Relaxed structures: P63/m Si3N4(10-10) on I4/mmm BaO2(001)

4 cells of Si3N4(10-10) on 6 of BaO2(001), with [1-210] along [100]; the film is strained by −0.2% and −2.1% in the plane and +0.7% along its normal. The learned potential PET-MAD placed the film on the substrate, for up to three pairs of terminations. DFT then relaxed up to 6 Å on each side of the interface, with the rest of the substrate held and the rest of the film rigid, and the same atoms of each slab alone.

The interface (36 Ba, 96 N, 72 O and 72 Si atoms), relaxed in r2SCAN+rVV10:
276
Lattice="7.5807 0 0 0 11.3711 0 0 0 53.76" pbc="T T F"
O 3.787 3.781 7.41
O 7.577 3.781 7.41
O 3.787 7.572 7.41
O 7.577 7.572 7.41
O 3.787 11.362 7.41
O 7.577 11.362 7.41
Ba 1.89 1.882 8.169
Ba 5.68 1.882 8.169
Ba 1.89 5.672 8.169
Ba 5.68 5.672 8.169
Ba 1.89 9.462 8.169
Ba 5.68 9.462 8.169
O 3.784 3.783 8.904
O 7.574 3.783 8.904
O 3.784 7.573 8.904
O 7.574 7.573 8.904
O 3.784 11.364 8.904
O 7.574 11.364 8.904
O 1.892 1.897 10.807
O 5.683 1.897 10.807
O 1.892 5.687 10.807
O 5.683 5.687 10.807
O 1.892 9.477 10.807
O 5.683 9.477 10.807
Ba 3.787 3.784 11.549
Ba 7.577 3.784 11.549
Ba 3.787 7.574 11.549
Ba 7.577 7.574 11.549
Ba 3.787 11.365 11.549
Ba 7.577 11.365 11.549
O 1.895 1.895 12.286
O 5.686 1.895 12.286
O 1.895 5.686 12.286
O 5.686 5.686 12.286
O 1.895 9.476 12.286
O 5.686 9.476 12.286
O 0 0 14.203
O 3.79 0 14.203
O 0 3.79 14.203
O 3.79 3.79 14.203
O 0 7.581 14.203
O 3.79 7.581 14.203
Ba 1.895 1.895 14.948
Ba 5.686 1.895 14.948
Ba 1.895 5.686 14.948
Ba 5.686 5.686 14.948
Ba 1.895 9.476 14.948
Ba 5.686 9.476 14.948
O 0 0 15.693
O 3.79 0 15.693
O 0 3.79 15.693
O 3.79 3.79 15.693
O 0 7.581 15.693
O 3.79 7.581 15.693
O 1.895 1.895 17.609
O 5.686 1.895 17.609
O 1.895 5.686 17.609
O 5.686 5.686 17.609
O 1.895 9.476 17.609
O 5.686 9.476 17.609
Ba 0 0 18.354
Ba 3.79 0 18.354
Ba 0 3.79 18.354
Ba 3.79 3.79 18.354
Ba 0 7.581 18.354
Ba 3.79 7.581 18.354
O 1.895 1.895 19.099
O 5.686 1.895 19.099
O 1.895 5.686 19.099
O 5.686 5.686 19.099
O 1.895 9.476 19.099
O 5.686 9.476 19.099
O 0 0 21.016
O 3.79 0 21.016
O 0 3.79 21.016
O 3.79 3.79 21.016
O 0 7.581 21.016
O 3.79 7.581 21.016
Ba 5.715 5.687 21.642
Ba 5.743 1.871 21.651
Ba 1.828 1.874 21.817
Ba 1.853 5.668 21.754
Ba 1.885 9.511 21.764
Ba 5.724 9.466 21.909
O 7.561 0.03 22.503
O 3.838 0.098 22.497
O 3.865 3.778 22.479
O 7.5 3.806 22.503
O 0.014 7.527 22.501
O 3.794 7.464 22.487
O 1.68 5.674 24.413
O 1.965 9.603 24.417
O 1.555 2.023 24.488
O 5.673 9.271 24.509
Ba 3.57 3.814 24.926
Ba 3.773 7.626 25.041
Ba 4.064 11.194 25.082
Ba 0.084 7.805 25.197
O 5.854 5.638 25.545
O 5.935 1.883 25.697
O 2.158 1.853 25.834
O 1.958 5.775 25.869
O 2.147 9.449 25.881
Ba 0.28 3.811 25.987
Ba 0.415 11.355 26.259
O 4.761 5.55 26.541
O 4.787 2.196 26.58
O 5.053 9.696 27.327
Si 5.043 2.448 28.214
Si 5.134 5.453 28.169
N 5.963 3.931 28.472
Si 4.977 8.45 28.532
N 0.944 1.419 28.606
N 5.906 6.966 28.576
N 0.754 9.57 28.596
Si 4.922 10.86 28.626
N 5.79 0.976 28.735
N 3.271 8.195 28.678
N 3.228 11.091 28.687
N 3.433 2.596 28.771
N 1.086 4.574 28.766
N 1.061 6.154 28.77
N 3.611 5.395 28.877
Si 2.475 1.193 29.236
Si 2.331 9.636 29.176
Si 2.682 4.033 29.336
Si 2.63 6.737 29.311
N 5.538 9.625 29.65
Si 7.298 1.133 29.699
Si 7.248 4.006 29.7
Si 7.273 6.776 29.717
Si 7.25 9.639 29.878
N 7.17 2.588 30.653
N 6.982 5.383 30.684
N 7.409 8.134 30.731
N 7.391 11.136 30.735
N 2.546 1.141 30.999
N 2.573 6.81 31.04
N 2.487 9.65 30.964
N 2.544 3.968 31.053
Si 2.5 2.533 32.004
Si 2.494 5.396 32.022
Si 2.499 8.253 31.979
Si 2.491 11.072 31.956
Si 7.097 2.557 32.398
Si 7.064 5.388 32.413
Si 7.135 8.212 32.438
Si 7.131 11.091 32.429
N 6.271 1.135 32.88
N 6.271 3.962 32.911
N 6.274 6.815 32.918
N 6.287 9.65 32.865
N 3.872 2.546 33.049
N 1.117 2.552 33.043
N 1.101 5.395 33.037
N 3.879 8.238 33.032
N 3.878 11.073 33.017
N 3.872 5.39 33.053
N 1.147 8.235 33.067
N 1.147 11.082 33.064
Si 4.687 1.126 33.562
Si 4.687 3.968 33.562
Si 4.687 6.811 33.562
Si 4.687 9.654 33.562
Si 1.328 2.555 34.773
Si 1.328 5.398 34.773
Si 1.328 8.241 34.773
Si 1.328 11.084 34.773
N 2.144 1.134 35.286
N 4.9 1.13 35.277
N 2.144 3.977 35.286
N 4.9 3.973 35.277
N 2.144 6.82 35.286
N 4.9 6.816 35.277
N 2.144 9.662 35.286
N 4.9 9.658 35.277
N 7.332 2.555 35.477
N 7.332 5.398 35.477
N 7.332 8.241 35.477
N 7.332 11.084 35.477
Si 6.489 1.134 35.946
Si 6.489 3.977 35.946
Si 6.489 6.819 35.946
Si 6.489 9.662 35.946
Si 3.528 1.131 36.323
Si 3.528 3.974 36.323
Si 3.528 6.817 36.323
Si 3.528 9.66 36.323
N 3.497 2.553 37.29
N 3.497 5.396 37.29
N 3.497 8.239 37.29
N 3.497 11.081 37.29
N 6.313 1.129 37.669
N 6.313 3.971 37.669
N 6.313 6.814 37.669
N 6.313 9.657 37.669
Si 6.279 2.551 38.637
Si 6.279 5.393 38.637
Si 6.279 8.236 38.637
Si 6.279 11.079 38.637
Si 3.316 2.548 39.013
Si 3.316 5.391 39.013
Si 3.316 8.233 39.013
Si 3.316 11.076 39.013
N 2.473 1.127 39.479
N 2.473 3.97 39.479
N 2.473 6.813 39.479
N 2.473 9.655 39.479
N 0.082 2.547 39.673
N 4.906 2.554 39.682
N 0.082 5.39 39.673
N 4.906 5.397 39.682
N 0.082 8.233 39.673
N 4.906 8.24 39.682
N 0.082 11.076 39.673
N 4.906 11.082 39.682
Si 0.897 1.126 40.186
Si 0.897 3.968 40.186
Si 0.897 6.811 40.186
Si 0.897 9.654 40.186
Si 5.119 2.555 41.397
Si 5.119 5.398 41.397
Si 5.119 8.241 41.397
Si 5.119 11.084 41.397
N 1.112 1.132 41.909
N 5.929 1.133 41.907
N 1.112 3.974 41.909
N 5.929 3.976 41.907
N 1.112 6.817 41.909
N 5.929 6.819 41.907
N 1.112 9.66 41.909
N 5.929 9.662 41.907
N 3.547 2.553 42.105
N 3.547 5.396 42.105
N 3.547 8.239 42.105
N 3.547 11.081 42.105
Si 2.707 1.131 42.566
Si 2.707 3.974 42.566
Si 2.707 6.817 42.566
Si 2.707 9.659 42.566
Si 7.306 1.133 42.94
Si 7.306 3.976 42.94
Si 7.306 6.818 42.94
Si 7.306 9.661 42.94
N 7.245 2.554 43.906
N 7.245 5.397 43.906
N 7.245 8.24 43.906
N 7.245 11.082 43.906
N 2.588 1.132 44.299
N 2.588 3.974 44.299
N 2.588 6.817 44.299
N 2.588 9.66 44.299
Si 2.334 2.553 45.27
Si 2.334 5.395 45.27
Si 2.334 8.238 45.27
Si 2.334 11.081 45.27
Si 7.25 2.554 45.661
Si 7.25 5.397 45.661
Si 7.25 8.24 45.661
Si 7.25 11.082 45.661
N 6.309 1.133 46.096
N 6.309 3.976 46.096
N 6.309 6.819 46.096
N 6.309 9.661 46.096
Si 4.697 1.131 46.222
Si 4.697 3.974 46.222
Si 4.697 6.817 46.222
Si 4.697 9.66 46.222
N 3.87 2.553 46.253
N 3.87 5.396 46.253
N 3.87 8.239 46.253
N 3.87 11.082 46.253
N 1.131 2.561 46.359
N 1.131 5.404 46.359
N 1.131 8.247 46.359
N 1.131 11.089 46.359

The strained slab of P63/m Si3N4(10-10) alone (96 N and 72 Si atoms), relaxed in r2SCAN+rVV10:
168
Lattice="7.5807 0 0 0 11.3711 0 0 0 32" pbc="T T F"
N 1.207 1.124 7.121
N 6.042 1.124 7.114
N 1.207 3.967 7.121
N 6.042 3.967 7.114
N 1.207 6.81 7.121
N 6.042 6.809 7.114
N 1.207 9.652 7.121
N 6.042 9.652 7.114
Si 5.231 2.545 7.314
Si 5.231 5.388 7.312
Si 5.231 8.231 7.314
Si 5.231 11.074 7.312
N 3.616 2.546 7.483
N 3.616 5.388 7.483
N 3.616 8.231 7.483
N 3.616 11.074 7.483
Si 2.642 1.124 7.851
Si 2.642 3.967 7.851
Si 2.642 6.81 7.851
Si 2.642 9.652 7.851
Si 7.55 1.124 8.149
Si 7.55 3.967 8.149
Si 7.55 6.809 8.149
Si 7.55 9.652 8.149
N 7.201 2.545 9.129
N 7.202 5.388 9.129
N 7.201 8.231 9.129
N 7.202 11.074 9.129
N 2.561 1.124 9.602
N 2.561 3.967 9.602
N 2.561 6.81 9.602
N 2.561 9.653 9.602
Si 2.493 2.546 10.555
Si 2.493 5.388 10.555
Si 2.493 8.231 10.555
Si 2.493 11.074 10.555
Si 7.089 2.546 10.877
Si 7.09 5.388 10.877
Si 7.089 8.231 10.877
Si 7.09 11.074 10.877
N 6.246 1.124 11.346
N 6.246 3.967 11.347
N 6.246 6.81 11.346
N 6.246 9.653 11.346
N 1.095 2.548 11.569
N 3.863 2.544 11.598
N 1.095 5.391 11.569
N 3.863 5.387 11.598
N 1.095 8.233 11.569
N 3.863 8.23 11.598
N 1.095 11.076 11.569
N 3.863 11.073 11.598
Si 4.683 1.122 12.082
Si 4.683 3.965 12.082
Si 4.683 6.808 12.082
Si 4.683 9.651 12.082
Si 1.325 2.552 13.293
Si 1.325 5.395 13.293
Si 1.325 8.238 13.293
Si 1.325 11.08 13.293
N 2.14 1.131 13.807
N 4.896 1.127 13.797
N 2.14 3.974 13.807
N 4.896 3.97 13.797
N 2.14 6.817 13.807
N 4.896 6.812 13.797
N 2.14 9.659 13.807
N 4.896 9.655 13.797
N 7.328 2.552 13.998
N 7.328 5.395 13.998
N 7.328 8.238 13.998
N 7.328 11.08 13.998
Si 6.486 1.131 14.467
Si 6.486 3.974 14.467
Si 6.486 6.816 14.467
Si 6.486 9.659 14.467
Si 3.524 1.128 14.844
Si 3.524 3.971 14.844
Si 3.524 6.814 14.844
Si 3.524 9.656 14.844
N 3.493 2.55 15.811
N 3.493 5.393 15.811
N 3.493 8.235 15.811
N 3.493 11.078 15.811
N 6.309 1.125 16.189
N 6.309 3.968 16.189
N 6.309 6.811 16.189
N 6.309 9.654 16.189
Si 6.275 2.547 17.157
Si 6.275 5.39 17.157
Si 6.275 8.233 17.157
Si 6.275 11.076 17.157
Si 3.312 2.545 17.533
Si 3.312 5.387 17.533
Si 3.312 8.23 17.533
Si 3.312 11.073 17.533
N 2.469 1.124 17.999
N 2.469 3.967 17.999
N 2.469 6.81 17.999
N 2.469 9.652 17.999
N 0.078 2.544 18.194
N 4.902 2.551 18.202
N 0.078 5.387 18.194
N 4.902 5.394 18.202
N 0.078 8.23 18.194
N 4.902 8.236 18.202
N 0.078 11.072 18.194
N 4.902 11.079 18.202
Si 0.893 1.122 18.707
Si 0.893 3.965 18.707
Si 0.893 6.808 18.707
Si 0.893 9.651 18.707
Si 5.115 2.552 19.918
Si 5.115 5.395 19.918
Si 5.115 8.238 19.918
Si 5.115 11.08 19.918
N 1.108 1.128 20.43
N 5.925 1.13 20.427
N 1.108 3.971 20.43
N 5.925 3.973 20.427
N 1.108 6.814 20.43
N 5.925 6.816 20.427
N 1.108 9.657 20.43
N 5.925 9.658 20.427
N 3.543 2.55 20.626
N 3.543 5.393 20.626
N 3.543 8.235 20.626
N 3.543 11.078 20.626
Si 2.703 1.128 21.086
Si 2.703 3.971 21.086
Si 2.703 6.814 21.086
Si 2.703 9.656 21.086
Si 7.302 1.13 21.46
Si 7.302 3.972 21.46
Si 7.302 6.815 21.46
Si 7.302 9.658 21.46
N 7.241 2.551 22.427
N 7.241 5.394 22.427
N 7.241 8.236 22.427
N 7.241 11.079 22.427
N 2.584 1.128 22.82
N 2.584 3.971 22.82
N 2.584 6.814 22.82
N 2.584 9.657 22.82
Si 2.33 2.549 23.791
Si 2.33 5.392 23.791
Si 2.33 8.235 23.791
Si 2.33 11.078 23.791
Si 7.246 2.551 24.181
Si 7.246 5.394 24.181
Si 7.246 8.236 24.181
Si 7.246 11.079 24.181
N 6.306 1.13 24.617
N 6.306 3.973 24.617
N 6.306 6.815 24.617
N 6.306 9.658 24.617
Si 4.693 1.128 24.743
Si 4.693 3.971 24.743
Si 4.693 6.814 24.743
Si 4.693 9.656 24.743
N 3.867 2.55 24.773
N 3.867 5.393 24.773
N 3.867 8.236 24.773
N 3.867 11.078 24.773
N 1.127 2.558 24.879
N 1.127 5.401 24.879
N 1.127 8.243 24.879
N 1.127 11.086 24.879
